Relaxed point defects in Cu2ZnGeTeS3 (Cm)

Each is one defect in a periodic cell, named by the atoms that it adds and removes. Nearby atoms may have rearranged, and its site needn't be the most stable one. Unless it was free, the lattice is the bulk crystal's, which may come from another functional.

Zr in place of one Cu atom (Cu11Ge6S18Te6Zn6Zr, charge +3), loosely relaxed in r2SCAN:
48
Lattice="3.9546 7.6567 5.4926 7.7231 3.8284 -5.4891 -7.8472 3.8284 -5.4937" pbc="T T T"
Zn 2.038 7.584 -8.406
S 3.855 7.71 -6.994
Te -0.108 7.673 -6.911
Cu -0.054 5.509 -5.506
Cu -3.851 5.917 -5.494
Cu 3.744 5.984 -5.524
Cu -0.045 9.791 -5.49
Cu 3.829 13.764 -5.513
Cu 3.83 9.382 -5.446
S -1.95 5.654 -4.254
S 1.85 5.773 -4.27
S 1.872 9.481 -4.31
S -1.997 9.608 -4.345
S 5.775 9.69 -4.308
S 5.796 13.393 -4.33
S 1.866 13.494 -4.325
S 5.606 5.722 -4.19
S -5.715 5.914 -4.182
Zn 2.042 3.789 -2.994
Zn -1.849 7.669 -2.966
Zn 2.028 11.447 -3.008
Ge 5.636 3.747 -2.853
Ge -2.119 3.782 -2.938
Ge 1.806 7.642 -2.933
Zn 5.899 7.849 -2.878
Ge 5.658 11.527 -2.946
S 0.011 7.571 -1.556
S 3.874 11.51 -1.583
S 3.86 3.796 -1.508
S 7.79 7.665 -1.53
Te 3.825 7.665 -1.372
Te -0.054 11.464 -1.41
Te 7.708 11.516 -1.425
Te -0.057 3.711 -1.322
Te -3.91 7.717 -1.329
Cu -0.011 9.289 -0.076
Cu 3.915 5.514 -0.026
Cu 0.014 5.933 0.017
Cu 7.777 9.376 -0.023
Cu 3.877 9.828 -0.043
Zr 0.037 1.322 0.27
S 1.967 5.692 1.141
S 5.82 9.531 1.135
S 1.929 9.671 1.125
Zn 1.914 7.696 2.355
Ge 5.852 7.653 2.42
Ge 1.884 4.013 2.667
S 3.92 7.589 3.741

Zr in place of one Cu atom (Cu11Ge6S18Te6Zn6Zr, charge +1), loosely relaxed in r2SCAN:
48
Lattice="3.9546 7.6567 5.4926 7.7231 3.8284 -5.4891 -7.8472 3.8284 -5.4937" pbc="T T T"
Zn 1.882 7.531 -8.269
S 3.807 7.757 -7.021
Te -0.276 7.617 -6.918
Cu 3.778 6.029 -5.587
Cu -0.026 5.504 -5.505
Cu 3.836 9.438 -5.474
Cu -0.027 9.728 -5.538
Cu -3.978 5.758 -5.383
Cu 3.838 13.773 -5.446
S 5.811 6.006 -4.55
S -1.988 9.615 -4.372
S -1.975 5.653 -4.325
S 1.922 5.787 -4.319
S 1.887 9.485 -4.316
S 5.796 9.725 -4.317
S 1.898 13.385 -4.277
S 5.815 13.375 -4.279
S -5.725 5.86 -3.984
Ge -2.175 3.836 -2.965
Zn 2.158 3.807 -3.027
Zn -1.84 7.648 -3.029
Ge 1.849 7.639 -2.969
Zn 5.97 7.796 -2.997
Zn 2.069 11.459 -3.007
Ge 5.379 3.886 -2.944
Ge 5.699 11.525 -2.912
Te 0.013 3.92 -1.553
S 0.034 7.6 -1.604
S 3.91 11.461 -1.552
S 7.798 7.66 -1.536
Te 3.897 7.602 -1.434
Te -0.033 11.396 -1.41
Te 7.743 11.491 -1.368
S 3.71 3.653 -1.306
Te -3.842 7.77 -1.342
Zr 0.173 1.639 0.048
Cu 3.889 5.489 -0.01
Cu 0.035 5.991 0.015
Cu -0.004 9.25 -0.034
Cu 7.848 9.325 0.011
Cu 3.905 9.749 -0.035
S 5.864 9.505 1.126
S 1.944 9.665 1.139
S 1.959 5.729 1.188
Ge 5.87 7.638 2.427
Zn 1.959 7.72 2.421
Ge 1.92 4.025 2.707
S 3.957 7.571 3.764

Zr in place of one Cu atom (Cu11Ge6S18Te6Zn6Zr, charge -1), relaxed in r2SCAN:
48
Lattice="3.9546 7.6567 5.4926 7.7231 3.8284 -5.4891 -7.8472 3.8284 -5.4937" pbc="T T T"
Zn 2.058 7.695 -8.558
Te -0.149 7.69 -7.218
S 3.837 7.813 -7.116
Cu -3.891 5.909 -5.661
Cu 3.554 6.091 -5.66
Cu -0.122 5.564 -5.596
Cu 0.127 9.705 -5.64
Cu 3.921 9.456 -5.495
Cu 3.795 13.586 -5.34
Zr 7.275 5.261 -4.554
S -1.797 9.442 -4.527
S -2.013 5.654 -4.344
S 1.759 5.728 -4.311
S -5.782 5.962 -4.304
S 1.965 9.361 -4.332
S 5.843 9.858 -4.29
S 1.855 12.934 -4.282
S 5.85 13.38 -4.326
S 5.283 6.468 -4.246
Ge 5.535 3.519 -3.366
Zn -1.741 7.65 -3.096
Zn 2.008 3.694 -2.984
Ge -2.037 3.855 -2.916
Ge 1.869 7.547 -2.95
Ge 5.661 11.625 -2.888
Zn 5.918 8.092 -2.794
Zn 1.879 11.167 -2.84
S 3.931 3.77 -1.697
S 0.068 7.608 -1.579
S 7.879 7.67 -1.596
S 3.838 11.491 -1.556
Te -0.284 11.406 -1.481
Te -3.785 7.765 -1.438
Te 7.721 11.537 -1.373
Te -0.029 3.704 -1.286
Te 3.833 7.713 -1.273
Cu 4.055 5.441 -0.118
Cu 0.065 9.333 -0.054
Cu 0.107 5.941 0.003
Cu 7.83 9.34 -0.037
Cu 3.945 9.894 0.074
S 5.904 9.493 1.124
S 2.091 5.773 1.164
S 1.973 9.676 1.226
Ge 5.399 7.467 2.381
Ge 1.981 3.987 2.574
Zn 2.079 7.724 2.552
S 3.475 7.765 4.463

Zr in place of one Cu atom (Cu11Ge6S18Te6Zn6Zr, charge -3), relaxed in r2SCAN:
48
Lattice="3.9546 7.6567 5.4926 7.7231 3.8284 -5.4891 -7.8472 3.8284 -5.4937" pbc="T T T"
Zn 2.203 7.489 -8.573
Te 0.009 7.693 -7.176
S 3.938 7.743 -7.063
Cu -3.674 5.82 -5.806
Cu -0.007 5.555 -5.572
Cu 3.916 9.522 -5.589
Cu 0.069 9.75 -5.646
Cu 3.729 6.105 -5.489
Cu 3.769 13.498 -5.52
Zr 7.591 5.328 -4.512
S -5.489 5.423 -4.488
S -1.853 9.394 -4.538
S 1.954 9.35 -4.405
S 5.786 13.253 -4.382
S -1.902 5.609 -4.348
S 1.847 5.743 -4.254
S 5.802 9.811 -4.268
S 1.92 12.988 -4.266
S 5.483 6.453 -4.135
Ge 5.696 3.6 -3.369
Ge 9.108 7.676 -3.196
Zn -1.982 7.617 -3.105
Ge 1.775 7.6 -2.953
Ge -1.954 3.832 -2.882
Zn 1.984 11.147 -2.935
Ge 5.698 11.572 -2.89
Zn 2.083 3.747 -2.846
Zn 5.85 8.104 -2.659
S 4.057 3.799 -1.661
Te -4.153 7.701 -1.671
S -0.073 7.621 -1.648
Te -0.162 11.322 -1.589
S 3.875 11.495 -1.559
Te 3.709 7.75 -1.261
S 7.678 7.866 -1.309
Te 7.744 11.599 -1.33
Te 0.04 3.781 -1.179
Cu 3.99 5.496 -0.093
Cu 0.091 6.111 0.049
Cu 0.036 9.299 -0.048
Cu 3.936 9.929 0.112
Cu 7.812 9.534 0.188
S 2.042 5.904 1.205
S 5.837 9.582 1.262
S 1.957 9.674 1.257
Ge 5.42 7.432 2.419
Zn 2.118 7.729 2.612
S 3.526 7.827 4.487

Zr in place of one Cu atom (Cu11Ge6S18Te6Zn6Zr, charge -2, atomic moments summing to 0.7 μB), relaxed in r2SCAN:
48
Lattice="3.9546 7.6567 5.4926 7.7231 3.8284 -5.4891 -7.8472 3.8284 -5.4937" pbc="T T T"
Zn 2.094 7.689 -8.489
Te -0.173 7.725 -7.26
S 3.823 7.749 -7.031
Cu -3.939 5.966 -5.728
Cu 0.144 9.709 -5.653
Cu -0.14 5.619 -5.638
Cu 3.529 6.039 -5.575
Cu 3.917 9.449 -5.501
Cu 3.805 13.559 -5.317
Zr 7.312 5.285 -4.587
S -2.056 5.801 -4.485
S -1.789 9.507 -4.546
S 1.702 5.703 -4.279
S -5.723 5.914 -4.254
S 1.958 9.365 -4.315
S 5.841 9.861 -4.282
S 1.856 12.908 -4.273
S 5.852 13.381 -4.292
S 5.287 6.444 -4.205
Ge 5.513 3.533 -3.425
Zn -1.739 7.667 -3.174
Zn 1.958 3.672 -2.929
Ge -2.009 3.9 -2.926
Ge 1.852 7.537 -2.947
Ge 5.662 11.618 -2.865
Zn 5.923 8.088 -2.797
Zn 1.872 11.16 -2.811
S 3.931 3.818 -1.742
S 0.039 7.581 -1.593
S 7.894 7.676 -1.607
Te -0.296 11.399 -1.461
S 3.838 11.494 -1.53
Te -3.75 7.76 -1.442
Te 7.727 11.524 -1.355
Te 3.825 7.728 -1.285
Te 0.039 3.646 -1.138
Cu 4.059 5.457 -0.124
Cu 0.113 5.94 0.031
Cu 0.05 9.293 -0.042
Cu 7.829 9.33 -0.024
Cu 3.921 9.892 0.104
S 5.896 9.498 1.132
S 2.115 5.767 1.186
S 1.949 9.599 1.222
Ge 5.394 7.48 2.387
Ge 2.008 3.966 2.573
Zn 2.091 7.718 2.563
S 3.489 7.73 4.473

Zr in place of one Cu atom (Cu11Ge6S18Te6Zn6Zr, atomic moments summing to 0.7 μB), loosely relaxed in r2SCAN:
48
Lattice="3.9546 7.6567 5.4926 7.7231 3.8284 -5.4891 -7.8472 3.8284 -5.4937" pbc="T T T"
Zn 2.025 7.691 -8.524
Te -0.162 7.689 -7.166
S 3.831 7.78 -7.115
Cu -0.088 5.563 -5.595
Cu -3.854 5.984 -5.633
Cu 3.626 6.085 -5.618
Cu 0.005 9.691 -5.589
Cu 3.878 9.398 -5.469
Cu 3.793 13.591 -5.426
Zr 7.325 5.194 -4.791
S -1.913 9.509 -4.418
S -1.974 5.659 -4.334
S 1.792 5.733 -4.315
S -5.79 5.931 -4.324
S 5.398 6.439 -4.277
S 1.906 9.345 -4.337
S 5.817 9.833 -4.281
S 1.895 12.944 -4.31
S 5.831 13.386 -4.319
Ge 5.608 3.548 -3.392
Zn 2.039 3.748 -2.981
Zn -1.784 7.632 -3.042
Ge -2.068 3.826 -2.941
Ge 1.843 7.546 -2.945
Zn 2.011 11.168 -2.891
Ge 5.695 11.609 -2.889
Zn 5.931 8.065 -2.792
S 3.973 3.795 -1.72
S 0.045 7.573 -1.566
S 7.858 7.652 -1.568
S 3.896 11.465 -1.531
Te -3.84 7.686 -1.422
Te -0.097 11.421 -1.389
Te -0.027 3.718 -1.335
Te 3.823 7.67 -1.308
Te 7.727 11.513 -1.322
Cu 3.989 5.421 -0.088
Cu 0.064 5.914 0.017
Cu 0.038 9.276 -0.034
Cu 7.817 9.304 0.008
Cu 3.92 9.821 0.056
S 2.045 5.737 1.167
S 5.872 9.474 1.162
S 1.956 9.638 1.211
Ge 5.702 7.554 2.502
Zn 2.015 7.682 2.532
Ge 1.948 3.957 2.59
S 3.758 7.674 4.145

Zr in place of one Cu atom (Cu11Ge6S18Te6Zn6Zr, charge +2, atomic moments summing to 0.7 μB), loosely relaxed in r2SCAN:
48
Lattice="3.9546 7.6567 5.4926 7.7231 3.8284 -5.4891 -7.8472 3.8284 -5.4937" pbc="T T T"
Zn 1.997 7.585 -8.352
S 3.845 7.682 -6.969
Te -0.134 7.632 -6.856
Cu -0.075 5.478 -5.475
Cu -3.936 5.888 -5.481
Cu 3.764 5.955 -5.506
Cu 3.843 9.376 -5.455
Cu -0.032 9.78 -5.5
Cu 3.851 13.743 -5.486
S -1.993 9.608 -4.36
S -2.007 5.666 -4.282
S 1.855 5.776 -4.282
S 1.884 9.484 -4.311
S 5.785 9.668 -4.291
S 5.806 13.384 -4.292
S 1.882 13.479 -4.301
S 5.606 5.685 -4.155
S -5.738 5.849 -4.096
Zn 2.072 3.796 -3.014
Zn -1.873 7.664 -2.983
Zn 2.031 11.455 -3.003
Ge -2.15 3.819 -2.94
Ge 1.806 7.643 -2.938
Zn 5.909 7.792 -2.882
Ge 5.675 11.516 -2.936
Ge 5.64 3.744 -2.835
S 0.001 7.593 -1.573
S 3.885 11.492 -1.574
S 3.852 3.771 -1.491
S 7.808 7.653 -1.535
Te -0.043 3.813 -1.415
Te 3.822 7.658 -1.367
Te -0.053 11.447 -1.412
Te 7.726 11.494 -1.406
Te -3.903 7.715 -1.321
Cu 3.909 5.504 -0.024
Cu 0.016 5.981 0.033
Cu -0.013 9.284 -0.047
Cu 7.806 9.351 -0.015
Cu 3.88 9.821 -0.022
Zr 0.021 1.493 0.12
S 5.839 9.522 1.13
S 1.925 9.674 1.145
S 1.969 5.696 1.151
Ge 5.856 7.643 2.422
Zn 1.946 7.694 2.375
Ge 1.912 3.979 2.652
S 3.943 7.544 3.735
